Relaxed structures: P-62m CaAgP(10-10) on P-3m1 MgCl2(0001)

3 cells of CaAgP(10-10) on 8 of MgCl2(0001), with [1-210] along [11-20]; the film is strained by +3.2% and +0.0% in the plane and −0.9% along its normal. The learned potential PET-MAD placed the film on the substrate, for up to three pairs of terminations. DFT then relaxed up to 6 Å on each side of the interface, with the rest of the substrate held and the rest of the film rigid, and the same atoms of each slab alone.

The interface (36 Ag, 36 Ca, 64 Cl, 32 Mg and 36 P atoms), relaxed in r2SCAN+rVV10:
204
Lattice="7.2295 0 0 0 12.5219 0 0 0 60.48" pbc="T T F"
Cl 1.804 1.04 7.317
Cl 5.419 1.04 7.317
Cl 3.611 4.17 7.317
Cl 7.226 4.17 7.317
Cl 1.804 7.301 7.317
Cl 5.419 7.301 7.317
Cl 3.611 10.431 7.317
Cl 7.226 10.431 7.317
Mg 1.801 3.126 8.696
Mg 5.416 3.126 8.696
Mg 3.608 6.256 8.696
Mg 7.223 6.256 8.696
Mg 1.801 9.387 8.696
Mg 5.416 9.387 8.696
Mg 3.608 12.517 8.696
Mg 7.223 12.517 8.696
Cl 3.61 2.082 10.06
Cl 7.225 2.082 10.06
Cl 1.802 5.213 10.06
Cl 5.417 5.213 10.06
Cl 3.61 8.343 10.06
Cl 7.225 8.343 10.06
Cl 1.802 11.474 10.06
Cl 5.417 11.474 10.06
Cl 1.807 1.044 13.154
Cl 5.422 1.044 13.154
Cl 0 4.174 13.154
Cl 3.615 4.174 13.154
Cl 1.807 7.304 13.154
Cl 5.422 7.304 13.154
Cl 0 10.435 13.154
Cl 3.615 10.435 13.154
Mg 0 0 14.52
Mg 3.615 0 14.52
Mg 1.807 3.13 14.52
Mg 5.422 3.13 14.52
Mg 0 6.261 14.52
Mg 3.615 6.261 14.52
Mg 1.807 9.391 14.52
Mg 5.422 9.391 14.52
Cl 0 2.087 15.886
Cl 3.615 2.087 15.886
Cl 1.807 5.218 15.886
Cl 5.422 5.218 15.886
Cl 0 8.348 15.886
Cl 3.615 8.348 15.886
Cl 1.807 11.478 15.886
Cl 5.422 11.478 15.886
Cl 1.807 1.044 18.998
Cl 5.422 1.044 18.998
Cl 0 4.174 18.998
Cl 3.615 4.174 18.998
Cl 1.807 7.304 18.998
Cl 5.422 7.304 18.998
Cl 0 10.435 18.998
Cl 3.615 10.435 18.998
Mg 0 0 20.364
Mg 3.615 0 20.364
Mg 1.807 3.13 20.364
Mg 5.422 3.13 20.364
Mg 0 6.261 20.364
Mg 3.615 6.261 20.364
Mg 1.807 9.391 20.364
Mg 5.422 9.391 20.364
Cl 0 2.087 21.73
Cl 3.615 2.087 21.73
Cl 1.807 5.218 21.73
Cl 5.422 5.218 21.73
Cl 0 8.348 21.73
Cl 3.615 8.348 21.73
Cl 1.807 11.478 21.73
Cl 5.422 11.478 21.73
Cl 1.801 1.066 24.73
Cl 5.411 1.064 24.735
Cl 3.628 10.373 24.718
Cl 7.213 10.45 24.721
Cl 3.614 4.134 24.815
Cl 7.216 4.219 24.834
Cl 1.797 7.267 24.808
Cl 5.411 7.285 24.816
Mg 3.624 12.49 26.023
Mg 7.214 0.006 26.117
Mg 3.619 6.23 26.143
Mg 1.774 9.389 26.078
Mg 5.443 9.408 26.137
Mg 1.768 3.094 26.165
Mg 5.437 3.122 26.183
Mg 7.203 6.287 26.261
Cl 1.847 11.485 27.401
Cl 3.599 2.031 27.544
Cl 7.206 2.042 27.494
Cl 1.833 5.187 27.536
Cl 3.599 8.367 27.54
Cl 7.224 8.404 27.508
Cl 5.394 11.487 27.48
Cl 5.379 5.207 27.596
Ca 2.684 0.839 30.364
Ca 2.703 5.015 30.393
Ca 2.69 9.181 30.384
P 0.95 2.931 30.846
P 0.944 7.096 30.847
P 0.925 11.27 30.858
Ag 5.646 2.925 31.45
Ag 5.644 7.099 31.452
Ag 5.625 11.274 31.456
P 4.469 0.842 32.663
P 4.483 5.012 32.682
P 4.471 9.181 32.672
Ca 0.227 0.838 32.771
Ag 2.672 2.923 32.812
Ca 0.231 5.012 32.773
Ag 2.67 7.098 32.817
Ca 0.225 9.187 32.774
Ag 2.669 11.276 32.809
Ag 5.337 2.929 34.327
Ag 5.337 7.098 34.328
Ag 5.332 11.274 34.328
P 0.865 2.925 34.822
P 0.865 7.1 34.824
P 0.864 11.274 34.824
Ca 2.978 0.837 35.248
Ca 2.977 9.185 35.249
Ca 2.978 5.01 35.251
Ca 6.606 0.843 36.322
Ca 6.606 5.016 36.322
Ca 6.606 9.19 36.322
P 4.493 2.92 36.798
P 4.493 7.094 36.798
P 4.493 11.267 36.798
Ag 1.774 2.923 37.292
Ag 1.774 7.097 37.292
Ag 1.774 11.271 37.292
P 0.887 0.836 38.799
Ca 3.846 0.826 38.801
Ag 6.28 2.923 38.799
P 0.887 5.01 38.799
Ca 3.846 5 38.801
Ag 6.28 7.097 38.799
P 0.887 9.184 38.799
Ca 3.846 9.174 38.801
Ag 6.28 11.271 38.799
Ag 1.771 2.926 40.307
Ag 1.771 7.1 40.307
Ag 1.771 11.274 40.307
P 4.493 2.924 40.803
P 4.493 7.098 40.803
P 4.493 11.272 40.803
Ca 6.607 0.84 41.279
Ca 6.607 5.014 41.279
Ca 6.607 9.188 41.279
Ca 2.991 0.843 42.331
Ca 2.991 5.016 42.331
Ca 2.991 9.19 42.331
P 0.878 2.92 42.806
P 0.878 7.094 42.806
P 0.878 11.267 42.806
Ag 5.389 2.923 43.3
Ag 5.389 7.097 43.3
Ag 5.389 11.271 43.3
Ca 0.231 0.826 44.809
P 4.502 0.836 44.807
Ag 2.665 2.923 44.807
Ca 0.231 5 44.809
P 4.502 5.01 44.807
Ag 2.665 7.097 44.807
Ca 0.231 9.174 44.809
P 4.502 9.184 44.807
Ag 2.665 11.271 44.807
Ag 5.386 2.926 46.315
Ag 5.386 7.1 46.315
Ag 5.386 11.274 46.315
P 0.878 2.924 46.811
P 0.878 7.098 46.811
P 0.878 11.272 46.811
Ca 2.992 0.84 47.287
Ca 2.992 5.014 47.287
Ca 2.992 9.188 47.287
Ca 6.606 0.843 48.339
Ca 6.606 5.016 48.339
Ca 6.606 9.19 48.339
P 4.497 2.926 48.775
P 4.497 7.1 48.775
P 4.497 11.274 48.775
Ag 1.758 2.929 49.27
Ag 1.758 7.103 49.27
Ag 1.758 11.277 49.27
Ca 3.877 0.841 50.825
Ag 6.304 2.933 50.768
Ca 3.877 5.015 50.825
Ag 6.304 7.107 50.768
Ca 3.877 9.189 50.825
Ag 6.304 11.281 50.768
P 0.881 0.84 50.904
P 0.881 5.014 50.904
P 0.881 9.188 50.904
Ag 2.069 2.932 52.143
Ag 2.069 7.106 52.143
Ag 2.069 11.28 52.143
P 4.575 2.928 52.762
P 4.575 7.102 52.762
P 4.575 11.276 52.762
Ca 6.325 0.843 53.215
Ca 6.325 5.016 53.215
Ca 6.325 9.191 53.215

The strained slab of P-62m CaAgP(10-10) alone (36 Ag, 36 Ca and 36 P atoms), relaxed in r2SCAN+rVV10:
108
Lattice="7.2295 0 0 0 12.5219 0 0 0 35.84" pbc="T T F"
Ca 2.677 0.836 6.492
Ca 2.676 5.011 6.492
Ca 2.675 9.184 6.491
P 0.94 2.923 6.952
P 0.938 7.097 6.952
P 0.938 11.272 6.952
Ag 5.643 2.924 7.582
Ag 5.641 7.098 7.582
Ag 5.64 11.274 7.582
P 4.463 0.837 8.792
P 4.463 5.009 8.792
P 4.463 9.184 8.791
Ca 0.224 0.837 8.889
Ag 2.66 2.925 8.935
Ca 0.223 5.011 8.888
Ag 2.66 7.099 8.934
Ca 0.222 9.185 8.888
Ag 2.661 11.271 8.934
Ag 5.326 2.925 10.446
Ag 5.326 7.097 10.446
Ag 5.326 11.273 10.446
P 0.849 2.924 10.937
P 0.848 7.098 10.937
P 0.849 11.272 10.937
Ca 2.963 0.835 11.367
Ca 2.963 5.009 11.367
Ca 2.963 9.183 11.367
Ca 6.587 0.84 12.435
Ca 6.587 5.014 12.435
Ca 6.587 9.188 12.435
P 4.474 2.917 12.911
P 4.474 7.091 12.911
P 4.474 11.265 12.911
Ag 1.755 2.921 13.405
Ag 1.755 7.095 13.405
Ag 1.755 11.269 13.405
P 0.867 0.834 14.912
Ca 3.827 0.824 14.914
Ag 6.261 2.921 14.912
P 0.867 5.008 14.912
Ca 3.827 4.998 14.914
Ag 6.261 7.094 14.912
P 0.867 9.182 14.912
Ca 3.827 9.172 14.914
Ag 6.261 11.268 14.912
Ag 1.752 2.924 16.42
Ag 1.752 7.098 16.42
Ag 1.752 11.272 16.42
P 4.473 2.922 16.916
P 4.473 7.096 16.916
P 4.473 11.27 16.916
Ca 6.587 0.838 17.392
Ca 6.587 5.012 17.392
Ca 6.587 9.186 17.392
Ca 2.972 0.84 18.444
Ca 2.972 5.014 18.444
Ca 2.972 9.188 18.444
P 0.859 2.917 18.919
P 0.859 7.091 18.919
P 0.859 11.265 18.919
Ag 5.369 2.921 19.413
Ag 5.369 7.095 19.413
Ag 5.369 11.269 19.413
Ca 0.212 0.824 20.922
P 4.482 0.834 20.92
Ag 2.646 2.921 20.92
Ca 0.212 4.998 20.922
P 4.482 5.008 20.92
Ag 2.646 7.094 20.92
Ca 0.212 9.172 20.922
P 4.482 9.182 20.92
Ag 2.646 11.268 20.92
Ag 5.367 2.924 22.428
Ag 5.367 7.098 22.428
Ag 5.367 11.272 22.428
P 0.858 2.922 22.924
P 0.858 7.096 22.924
P 0.858 11.27 22.924
Ca 2.972 0.838 23.4
Ca 2.972 5.012 23.4
Ca 2.972 9.186 23.4
Ca 6.587 0.84 24.452
Ca 6.587 5.014 24.452
Ca 6.587 9.188 24.452
P 4.477 2.924 24.889
P 4.477 7.098 24.889
P 4.477 11.272 24.889
Ag 1.739 2.927 25.383
Ag 1.739 7.101 25.383
Ag 1.739 11.275 25.383
Ca 3.858 0.839 26.939
Ag 6.285 2.931 26.881
Ca 3.858 5.013 26.939
Ag 6.285 7.105 26.881
Ca 3.858 9.187 26.939
Ag 6.285 11.279 26.881
P 0.862 0.838 27.017
P 0.862 5.012 27.017
P 0.862 9.185 27.017
Ag 2.05 2.929 28.256
Ag 2.05 7.103 28.256
Ag 2.05 11.277 28.256
P 4.555 2.926 28.875
P 4.555 7.1 28.875
P 4.555 11.274 28.875
Ca 6.305 0.84 29.328
Ca 6.305 5.014 29.328
Ca 6.305 9.188 29.328

The interface (36 Ag, 36 Ca, 64 Cl, 32 Mg and 36 P atoms), relaxed in r2SCAN+rVV10:
204
Lattice="7.2295 0 0 0 12.5219 0 0 0 60.48" pbc="T T F"
Cl 1.804 1.04 7.609
Cl 5.419 1.04 7.609
Cl 3.611 4.17 7.609
Cl 7.226 4.17 7.609
Cl 1.804 7.301 7.609
Cl 5.419 7.301 7.609
Cl 3.611 10.431 7.609
Cl 7.226 10.431 7.609
Mg 1.801 3.126 8.987
Mg 5.416 3.126 8.987
Mg 3.608 6.256 8.987
Mg 7.223 6.256 8.987
Mg 1.801 9.387 8.987
Mg 5.416 9.387 8.987
Mg 3.608 12.517 8.987
Mg 7.223 12.517 8.987
Cl 3.61 2.082 10.352
Cl 7.225 2.082 10.352
Cl 1.802 5.213 10.352
Cl 5.417 5.213 10.352
Cl 3.61 8.343 10.352
Cl 7.225 8.343 10.352
Cl 1.802 11.474 10.352
Cl 5.417 11.474 10.352
Cl 1.807 1.044 13.445
Cl 5.422 1.044 13.445
Cl 0 4.174 13.445
Cl 3.615 4.174 13.445
Cl 1.807 7.304 13.445
Cl 5.422 7.304 13.445
Cl 0 10.435 13.445
Cl 3.615 10.435 13.445
Mg 0 0 14.811
Mg 3.615 0 14.811
Mg 1.807 3.13 14.811
Mg 5.422 3.13 14.811
Mg 0 6.261 14.811
Mg 3.615 6.261 14.811
Mg 1.807 9.391 14.811
Mg 5.422 9.391 14.811
Cl 0 2.087 16.177
Cl 3.615 2.087 16.177
Cl 1.807 5.218 16.177
Cl 5.422 5.218 16.177
Cl 0 8.348 16.177
Cl 3.615 8.348 16.177
Cl 1.807 11.478 16.177
Cl 5.422 11.478 16.177
Cl 1.807 1.044 19.29
Cl 5.422 1.044 19.29
Cl 0 4.174 19.29
Cl 3.615 4.174 19.29
Cl 1.807 7.304 19.29
Cl 5.422 7.304 19.29
Cl 0 10.435 19.29
Cl 3.615 10.435 19.29
Mg 0 0 20.656
Mg 3.615 0 20.656
Mg 1.807 3.13 20.656
Mg 5.422 3.13 20.656
Mg 0 6.261 20.656
Mg 3.615 6.261 20.656
Mg 1.807 9.391 20.656
Mg 5.422 9.391 20.656
Cl 0 2.087 22.022
Cl 3.615 2.087 22.022
Cl 1.807 5.218 22.022
Cl 5.422 5.218 22.022
Cl 0 8.348 22.022
Cl 3.615 8.348 22.022
Cl 1.807 11.478 22.022
Cl 5.422 11.478 22.022
Cl 1.792 0.976 25.045
Cl 5.383 1.048 25.046
Cl 3.577 4.146 24.98
Cl 7.22 4.219 24.983
Cl 1.792 7.294 25.022
Cl 5.389 7.369 25.039
Cl 3.589 10.415 25.093
Cl 7.206 10.462 25.095
Mg 1.775 3.112 26.309
Mg 3.608 6.256 26.335
Mg 5.407 3.151 26.362
Mg 7.182 6.269 26.399
Mg 1.766 9.369 26.401
Mg 3.605 12.508 26.429
Mg 7.186 0.022 26.47
Mg 5.415 9.407 26.51
Cl 0.001 2.156 27.69
Cl 5.359 5.209 27.684
Cl 3.547 2.097 27.796
Cl 1.823 5.207 27.763
Cl 0.007 8.3 27.766
Cl 3.554 8.334 27.835
Cl 5.386 11.511 27.806
Cl 1.8 11.473 27.879
Ca 2.146 1.394 30.812
Ca 2.136 5.577 30.81
Ca 2.137 9.766 30.804
P 6.576 5.586 30.917
P 6.566 9.761 30.927
P 6.569 1.383 30.954
Ag 4.958 3.487 31.03
Ag 4.95 7.664 31.023
Ag 4.923 11.841 31.048
Ag 0.206 3.49 32.318
Ag 0.206 7.674 32.317
Ag 0.188 11.828 32.338
P 2.849 3.488 32.656
P 2.849 7.669 32.657
P 2.839 11.838 32.667
Ca 4.994 1.404 33.308
Ca 5.002 5.58 33.287
Ca 4.998 9.747 33.297
Ca 1.318 1.403 34.294
Ca 1.323 5.581 34.291
Ca 1.323 9.748 34.297
P 6.465 3.491 34.832
P 6.465 7.662 34.832
P 6.463 11.835 34.841
Ag 3.739 3.495 35.286
Ag 3.741 7.662 35.285
Ag 3.739 11.835 35.288
P 2.855 1.408 36.789
Ca 5.814 1.397 36.792
Ag 1.019 3.494 36.789
P 2.855 5.582 36.789
Ca 5.814 5.571 36.792
Ag 1.019 7.668 36.789
Ca 5.814 9.745 36.792
P 2.855 9.756 36.789
Ag 1.019 11.842 36.789
Ag 3.74 3.498 38.298
Ag 3.74 7.672 38.298
Ag 3.74 11.846 38.298
P 6.461 3.495 38.794
P 6.461 7.669 38.794
P 6.461 11.843 38.794
Ca 1.345 1.412 39.269
Ca 1.345 5.586 39.269
Ca 1.345 9.76 39.269
Ca 4.96 1.414 40.321
Ca 4.96 5.588 40.321
Ca 4.96 9.762 40.321
P 2.847 3.491 40.797
P 2.847 7.665 40.797
P 2.847 11.839 40.797
Ag 0.128 3.495 41.291
Ag 0.128 7.668 41.291
Ag 0.128 11.842 41.291
Ca 2.2 1.397 42.8
P 6.47 1.408 42.798
Ag 4.634 3.494 42.798
Ca 2.2 5.571 42.8
P 6.47 5.582 42.798
Ag 4.634 7.668 42.798
Ca 2.2 9.745 42.8
P 6.47 9.756 42.798
Ag 4.634 11.842 42.798
Ag 0.125 3.498 44.306
Ag 0.125 7.672 44.306
Ag 0.125 11.846 44.306
P 2.846 3.495 44.802
P 2.846 7.669 44.802
P 2.846 11.843 44.802
Ca 4.96 1.412 45.278
Ca 4.96 5.586 45.278
Ca 4.96 9.76 45.278
Ca 1.345 1.414 46.33
Ca 1.345 5.588 46.33
Ca 1.345 9.762 46.33
P 6.461 3.491 46.805
P 6.461 7.665 46.805
P 6.461 11.839 46.805
Ag 3.743 3.495 47.299
Ag 3.743 7.668 47.299
Ag 3.743 11.842 47.299
P 2.888 1.408 48.72
P 2.888 5.582 48.72
P 2.888 9.756 48.72
Ca 5.815 1.407 48.829
Ag 1.018 3.498 48.787
Ca 5.815 5.581 48.829
Ag 1.018 7.672 48.787
Ca 5.815 9.755 48.829
Ag 1.018 11.846 48.787
Ag 3.772 3.498 50.269
Ag 3.772 7.672 50.269
Ag 3.772 11.845 50.269
P 6.418 3.494 50.84
P 6.418 7.668 50.84
P 6.418 11.841 50.84
Ca 1.529 1.407 51.202
Ca 1.529 5.581 51.202
Ca 1.529 9.755 51.202
Ca 4.854 1.411 52.475
Ca 4.854 5.585 52.475
Ca 4.854 9.759 52.475
P 2.974 3.497 52.741
P 2.974 7.671 52.741
P 2.974 11.845 52.741
Ag 0.524 3.494 52.972
Ag 0.524 7.668 52.972
Ag 0.524 11.842 52.972

The strained slab of P-62m CaAgP(10-10) alone (36 Ag, 36 Ca and 36 P atoms), relaxed in r2SCAN+rVV10:
108
Lattice="7.2295 0 0 0 12.5219 0 0 0 35.84" pbc="T T F"
Ca 2.116 1.402 6.839
Ca 2.116 5.576 6.839
Ca 2.117 9.75 6.84
P 6.542 1.402 6.877
P 6.541 5.576 6.877
P 6.542 9.75 6.878
Ag 4.927 3.489 7.014
Ag 4.926 7.664 7.015
Ag 4.926 11.836 7.015
Ag 0.171 3.488 8.321
Ag 0.17 7.662 8.322
Ag 0.17 11.838 8.322
P 2.832 3.489 8.676
P 2.832 7.663 8.677
P 2.832 11.837 8.677
Ca 5 1.401 9.284
Ca 5 5.575 9.284
Ca 5 9.749 9.285
Ca 1.321 1.402 10.309
Ca 1.321 5.575 10.309
Ca 1.321 9.749 10.308
P 6.461 3.487 10.837
P 6.461 7.66 10.837
P 6.461 11.835 10.837
Ag 3.75 3.488 11.293
Ag 3.749 7.663 11.293
Ag 3.746 11.836 11.292
P 2.861 1.405 12.794
Ca 5.82 1.395 12.797
Ag 1.024 3.491 12.794
P 2.861 5.579 12.794
Ca 5.82 5.569 12.797
Ag 1.024 7.665 12.794
Ca 5.82 9.742 12.797
P 2.861 9.753 12.794
Ag 1.024 11.839 12.794
Ag 3.745 3.495 14.302
Ag 3.745 7.669 14.302
Ag 3.745 11.843 14.302
P 6.466 3.493 14.799
P 6.466 7.667 14.799
P 6.466 11.841 14.799
Ca 1.351 1.409 15.274
Ca 1.351 5.583 15.274
Ca 1.351 9.757 15.274
Ca 4.965 1.411 16.326
Ca 4.965 5.585 16.326
Ca 4.965 9.759 16.326
P 2.852 3.488 16.801
P 2.852 7.662 16.801
P 2.852 11.836 16.801
Ag 0.133 3.492 17.296
Ag 0.133 7.666 17.296
Ag 0.133 11.84 17.296
Ca 2.205 1.395 18.805
P 6.475 1.405 18.802
Ag 4.639 3.491 18.802
Ca 2.205 5.569 18.805
P 6.475 5.579 18.802
Ag 4.639 7.665 18.802
Ca 2.205 9.742 18.805
P 6.475 9.753 18.802
Ag 4.639 11.839 18.802
Ag 0.13 3.495 20.31
Ag 0.13 7.669 20.31
Ag 0.13 11.843 20.31
P 2.852 3.493 20.807
P 2.852 7.667 20.807
P 2.852 11.841 20.807
Ca 4.966 1.409 21.282
Ca 4.966 5.583 21.282
Ca 4.966 9.757 21.282
Ca 1.35 1.411 22.334
Ca 1.35 5.585 22.334
Ca 1.35 9.759 22.334
P 6.467 3.488 22.809
P 6.467 7.662 22.809
P 6.467 11.836 22.809
Ag 3.748 3.492 23.304
Ag 3.748 7.666 23.304
Ag 3.748 11.84 23.304
P 2.893 1.405 24.724
P 2.893 5.579 24.724
P 2.893 9.753 24.724
Ca 5.821 1.404 24.834
Ag 1.024 3.495 24.791
Ca 5.821 5.578 24.834
Ag 1.024 7.669 24.791
Ca 5.821 9.752 24.834
Ag 1.024 11.843 24.791
Ag 3.777 3.495 26.274
Ag 3.777 7.669 26.274
Ag 3.777 11.843 26.274
P 6.423 3.491 26.845
P 6.423 7.665 26.845
P 6.423 11.839 26.845
Ca 1.534 1.405 27.206
Ca 1.534 5.579 27.206
Ca 1.534 9.753 27.206
Ca 4.859 1.408 28.48
Ca 4.859 5.582 28.48
Ca 4.859 9.756 28.48
P 2.979 3.494 28.746
P 2.979 7.668 28.746
P 2.979 11.842 28.746
Ag 0.529 3.491 28.977
Ag 0.529 7.665 28.977
Ag 0.529 11.839 28.977

The interface (36 Ag, 36 Ca, 64 Cl, 32 Mg and 36 P atoms), relaxed in r2SCAN+rVV10:
204
Lattice="7.2295 0 0 0 12.5219 0 0 0 60.48" pbc="T T F"
Cl 1.804 1.04 7.671
Cl 5.419 1.04 7.671
Cl 3.611 4.17 7.671
Cl 7.226 4.17 7.671
Cl 1.804 7.301 7.671
Cl 5.419 7.301 7.671
Cl 3.611 10.431 7.671
Cl 7.226 10.431 7.671
Mg 1.801 3.126 9.049
Mg 5.416 3.126 9.049
Mg 3.608 6.256 9.049
Mg 7.223 6.256 9.049
Mg 1.801 9.387 9.049
Mg 5.416 9.387 9.049
Mg 3.608 12.517 9.049
Mg 7.223 12.517 9.049
Cl 3.61 2.082 10.414
Cl 7.225 2.082 10.414
Cl 1.802 5.213 10.414
Cl 5.417 5.213 10.414
Cl 3.61 8.343 10.414
Cl 7.225 8.343 10.414
Cl 1.802 11.474 10.414
Cl 5.417 11.474 10.414
Cl 1.807 1.044 13.507
Cl 5.422 1.044 13.507
Cl 0 4.174 13.507
Cl 3.615 4.174 13.507
Cl 1.807 7.304 13.507
Cl 5.422 7.304 13.507
Cl 0 10.435 13.507
Cl 3.615 10.435 13.507
Mg 0 0 14.873
Mg 3.615 0 14.873
Mg 1.807 3.13 14.873
Mg 5.422 3.13 14.873
Mg 0 6.261 14.873
Mg 3.615 6.261 14.873
Mg 1.807 9.391 14.873
Mg 5.422 9.391 14.873
Cl 0 2.087 16.239
Cl 3.615 2.087 16.239
Cl 1.807 5.218 16.239
Cl 5.422 5.218 16.239
Cl 0 8.348 16.239
Cl 3.615 8.348 16.239
Cl 1.807 11.478 16.239
Cl 5.422 11.478 16.239
Cl 1.807 1.044 19.352
Cl 5.422 1.044 19.352
Cl 0 4.174 19.352
Cl 3.615 4.174 19.352
Cl 1.807 7.304 19.352
Cl 5.422 7.304 19.352
Cl 0 10.435 19.352
Cl 3.615 10.435 19.352
Mg 0 0 20.718
Mg 3.615 0 20.718
Mg 1.807 3.13 20.718
Mg 5.422 3.13 20.718
Mg 0 6.261 20.718
Mg 3.615 6.261 20.718
Mg 1.807 9.391 20.718
Mg 5.422 9.391 20.718
Cl 0 2.087 22.084
Cl 3.615 2.087 22.084
Cl 1.807 5.218 22.084
Cl 5.422 5.218 22.084
Cl 0 8.348 22.084
Cl 3.615 8.348 22.084
Cl 1.807 11.478 22.084
Cl 5.422 11.478 22.084
Cl 3.635 4.165 25.031
Cl 7.22 4.154 25.032
Cl 1.812 1.034 25.143
Cl 5.428 7.319 25.063
Cl 1.81 7.381 25.079
Cl 5.422 0.981 25.151
Cl 3.622 10.445 25.188
Cl 7.219 10.445 25.186
Mg 1.815 3.15 26.432
Mg 5.427 3.129 26.403
Mg 0.011 6.256 26.383
Mg 3.612 6.256 26.39
Mg 5.421 9.372 26.507
Mg 0.013 0.004 26.551
Mg 3.598 0.01 26.561
Mg 1.812 9.4 26.575
Cl 1.803 5.231 27.699
Cl 7.213 2.134 27.839
Cl 3.645 2.161 27.833
Cl 5.439 5.218 27.8
Cl 3.652 8.274 27.855
Cl 7.207 8.3 27.861
Cl 1.802 11.487 27.901
Cl 5.408 11.472 27.981
Ag 6.989 1.058 30.743
Ag 6.985 5.229 30.749
Ag 6.986 9.409 30.744
P 2.224 1.041 31.06
P 2.221 5.231 31.052
P 2.221 9.422 31.059
Ca 4.119 3.131 31.26
Ca 4.118 7.333 31.259
Ca 4.145 11.492 31.257
Ca 0.799 3.141 32.548
Ca 0.797 7.322 32.546
Ca 0.8 11.494 32.554
P 5.715 1.06 32.89
P 5.703 5.232 32.891
P 5.713 9.404 32.89
Ag 3.089 1.054 33.481
Ag 3.083 5.232 33.475
Ag 3.087 9.41 33.48
Ca 5.11 3.146 34.922
Ca 5.11 7.317 34.922
Ca 5.113 11.493 34.922
Ag 0.307 1.06 34.981
P 2.177 3.145 35.015
Ag 0.305 5.234 34.976
P 2.176 7.318 35.014
Ag 0.306 9.405 34.98
P 2.179 11.492 35.02
Ag 3.037 1.059 36.461
Ag 3.037 5.233 36.461
Ag 3.037 9.407 36.461
P 5.758 1.057 36.957
P 5.758 5.231 36.957
P 5.758 9.405 36.957
Ca 0.643 3.147 37.433
Ca 0.643 7.321 37.433
Ca 0.643 11.495 37.433
Ca 4.257 3.149 38.485
Ca 4.257 7.323 38.485
Ca 4.257 11.497 38.485
P 2.144 1.052 38.96
P 2.144 5.226 38.96
P 2.144 9.4 38.96
Ag 6.654 1.056 39.454
Ag 6.654 5.23 39.454
Ag 6.654 9.404 39.454
Ag 3.931 1.055 40.961
Ca 1.497 3.132 40.963
P 5.767 3.143 40.961
Ag 3.931 5.229 40.961
Ca 1.497 7.306 40.963
P 5.767 7.317 40.961
Ag 3.931 9.403 40.961
Ca 1.497 11.48 40.963
P 5.767 11.491 40.961
Ag 6.652 1.059 42.469
Ag 6.652 5.233 42.469
Ag 6.652 9.407 42.469
P 2.143 1.057 42.965
P 2.143 5.231 42.965
P 2.143 9.405 42.965
Ca 4.257 3.147 43.441
Ca 4.257 7.321 43.441
Ca 4.257 11.495 43.441
Ca 0.642 3.149 44.493
Ca 0.642 7.323 44.493
Ca 0.642 11.497 44.493
P 5.759 1.052 44.968
P 5.759 5.226 44.968
P 5.759 9.4 44.968
Ag 3.04 1.056 45.462
Ag 3.04 5.23 45.462
Ag 3.04 9.404 45.462
Ag 0.316 1.055 46.969
P 2.152 3.143 46.969
Ca 5.112 3.132 46.971
Ag 0.316 5.229 46.969
P 2.152 7.317 46.969
Ca 5.112 7.306 46.971
Ag 0.316 9.403 46.969
P 2.152 11.491 46.969
Ca 5.112 11.48 46.971
Ag 3.037 1.059 48.477
Ag 3.037 5.233 48.477
Ag 3.037 9.407 48.477
P 5.76 1.05 48.935
P 5.76 5.224 48.935
P 5.76 9.398 48.935
Ca 0.612 3.141 49.443
Ca 0.612 7.315 49.443
Ca 0.612 11.489 49.443
Ca 4.301 3.141 50.462
Ca 4.301 7.315 50.462
Ca 4.301 11.489 50.462
P 2.136 1.054 51.08
P 2.136 5.228 51.08
P 2.136 9.402 51.08
Ag 6.675 1.053 51.449
Ag 6.675 5.227 51.449
Ag 6.675 9.401 51.449
Ag 4.179 1.057 52.762
Ag 4.179 5.231 52.762
Ag 4.179 9.405 52.762
Ca 1.385 3.142 52.904
P 5.797 3.142 52.901
Ca 1.385 7.316 52.904
P 5.797 7.316 52.901
Ca 1.385 11.49 52.904
P 5.797 11.49 52.901
